Relaxed surfaces of Nb2Pd3Ni3 (P21/m)

Miller indices refer to the conventional cell with roughly a = 4.7 Å, b = 5.3 Å, c = 8.8 Å, beta = 98.6°. A slab's termination, or an adsorbate's site, needn't be the most stable one. Unless it was free, the lattice is the bulk crystal's, which may come from another functional.

A (001) slab (4 Nb, 6 Ni and 6 Pd atoms), relaxed in RPBE:
16
Lattice="4.8077 0 0 0 5.4407 0 0 0 21.2579" pbc="T T F"
Pd 4.035 4.081 7.256
Pd 1.636 2.724 7.413
Pd 1.636 5.437 7.413
Nb 4.031 1.36 7.632
Nb 2.56 4.081 9.544
Ni 0.079 0.014 9.61
Ni 2.554 1.36 9.606
Ni 0.079 2.707 9.61
Ni 3.393 2.734 11.648
Ni 3.393 5.427 11.648
Nb 0.912 1.36 11.713
Ni 0.918 4.081 11.652
Nb 4.248 4.081 13.626
Pd 1.836 0.004 13.845
Pd 1.836 2.717 13.845
Pd 4.244 1.36 14.001

A (001) slab with C added as an adsorbate (1 C, 8 Nb, 12 Ni and 12 Pd atoms), relaxed in RPBE with the first 16 atoms held:
33
Lattice="4.8077 5.4407 0 -4.8077 5.4407 0 0 0 21.2579" pbc="T T F"
Pd -0.772 4.081 6.006
Pd -0.772 9.521 6.006
Pd 1.636 2.724 6.163
Pd -3.172 5.437 6.163
Pd 1.636 5.437 6.163
Pd 1.636 8.165 6.163
Nb -0.776 1.36 6.382
Nb -0.776 6.801 6.382
Nb -2.248 4.081 8.294
Nb 2.56 4.081 8.294
Ni 0.079 2.707 8.36
Ni -4.729 5.454 8.36
Ni 0.079 5.454 8.36
Ni -2.254 6.801 8.356
Ni 2.554 6.801 8.356
Ni 0.079 8.147 8.36
Nb 0.903 1.34 10.445
Ni -1.433 2.745 10.388
Ni 0.942 4.046 10.426
Ni -1.406 5.426 10.403
Ni 3.351 5.414 10.373
Nb 0.926 6.787 10.429
Ni -1.452 8.205 10.413
Ni 0.986 9.52 10.376
Nb -0.598 4.07 12.395
Nb -0.523 9.635 12.484
Pd -2.995 5.441 12.603
Pd 1.815 5.444 12.557
Pd 1.839 8.17 12.585
Pd -0.608 1.382 12.719
Pd 1.745 2.732 12.674
Pd -0.563 6.717 12.759
C -1.362 8.262 13.664

A (001) slab with C added as an adsorbate (1 C, 8 Nb, 12 Ni and 12 Pd atoms), relaxed in RPBE with the first 16 atoms held:
33
Lattice="4.8077 5.4407 0 -4.8077 5.4407 0 0 0 21.2579" pbc="T T F"
Pd -0.772 4.081 6.006
Pd -0.772 9.521 6.006
Pd 1.636 2.724 6.163
Pd -3.172 5.437 6.163
Pd 1.636 5.437 6.163
Pd 1.636 8.165 6.163
Nb -0.776 1.36 6.382
Nb -0.776 6.801 6.382
Nb -2.248 4.081 8.294
Nb 2.56 4.081 8.294
Ni 0.079 2.707 8.36
Ni -4.729 5.454 8.36
Ni 0.079 5.454 8.36
Ni -2.254 6.801 8.356
Ni 2.554 6.801 8.356
Ni 0.079 8.147 8.36
Ni 3.321 5.451 10.343
Nb 0.917 1.347 10.445
Ni -1.455 2.735 10.409
Ni 0.947 4.07 10.401
Ni -1.415 5.432 10.415
Ni -1.435 8.193 10.385
Ni 0.96 9.507 10.391
Nb 0.894 6.792 10.458
Nb -0.578 4.068 12.393
Nb -0.589 9.584 12.493
Pd 1.802 2.703 12.591
Pd -3.011 5.413 12.589
Pd 1.82 5.406 12.594
Pd -0.581 1.365 12.689
Pd 1.883 8.123 12.712
Pd -0.635 6.705 12.809
C 0.193 8.255 13.742

A (001) slab with O added as an adsorbate (8 Nb, 12 Ni, 1 O and 12 Pd atoms), relaxed in RPBE with the first 16 atoms held:
33
Lattice="4.8077 5.4407 0 -4.8077 5.4407 0 0 0 21.2579" pbc="T T F"
Pd -0.772 4.081 6.006
Pd -0.772 9.521 6.006
Pd 1.636 2.724 6.163
Pd -3.172 5.437 6.163
Pd 1.636 5.437 6.163
Pd 1.636 8.165 6.163
Nb -0.776 1.36 6.382
Nb -0.776 6.801 6.382
Nb -2.248 4.081 8.294
Nb 2.56 4.081 8.294
Ni 0.079 2.707 8.36
Ni -4.729 5.454 8.36
Ni 0.079 5.454 8.36
Ni -2.254 6.801 8.356
Ni 2.554 6.801 8.356
Ni 0.079 8.147 8.36
Nb 0.9 1.347 10.437
Ni -1.432 2.738 10.386
Ni 0.912 4.081 10.383
Ni -1.432 5.423 10.386
Ni 3.354 5.413 10.386
Nb 0.9 6.814 10.437
Ni -1.454 8.189 10.386
Ni 0.996 9.521 10.366
Nb -0.584 4.081 12.355
Pd 1.8 2.715 12.549
Pd 1.8 5.446 12.549
Pd -3 5.445 12.589
Pd 1.808 8.157 12.589
Pd -0.588 1.387 12.675
Pd -0.588 6.774 12.675
Nb -0.57 9.521 12.848
O -0.995 9.521 14.524

A (001) slab (8 Nb, 12 Ni and 12 Pd atoms), relaxed in RPBE with the first 16 atoms held:
32
Lattice="4.8077 5.4407 0 -4.8077 5.4407 0 0 0 21.2579" pbc="T T F"
Pd -0.772 4.081 6.006
Pd -0.772 9.521 6.006
Pd 1.636 2.724 6.163
Pd -3.172 5.437 6.163
Pd 1.636 5.437 6.163
Pd 1.636 8.165 6.163
Nb -0.776 1.36 6.382
Nb -0.776 6.801 6.382
Nb -2.248 4.081 8.294
Nb 2.56 4.081 8.294
Ni 0.079 2.707 8.36
Ni -4.729 5.454 8.36
Ni 0.079 5.454 8.36
Ni -2.254 6.801 8.356
Ni 2.554 6.801 8.356
Ni 0.079 8.147 8.36
Ni -1.416 2.735 10.395
Ni 0.918 4.081 10.403
Ni -1.416 5.426 10.395
Ni 3.39 5.427 10.397
Ni -1.418 8.175 10.397
Ni 0.917 9.521 10.402
Nb 0.909 1.361 10.465
Nb 0.909 6.8 10.465
Nb -0.559 4.081 12.374
Nb -0.561 9.521 12.371
Pd 1.834 2.717 12.597
Pd -2.971 5.445 12.594
Pd 1.834 5.444 12.597
Pd 1.836 8.157 12.594
Pd -0.565 1.359 12.75
Pd -0.565 6.802 12.75
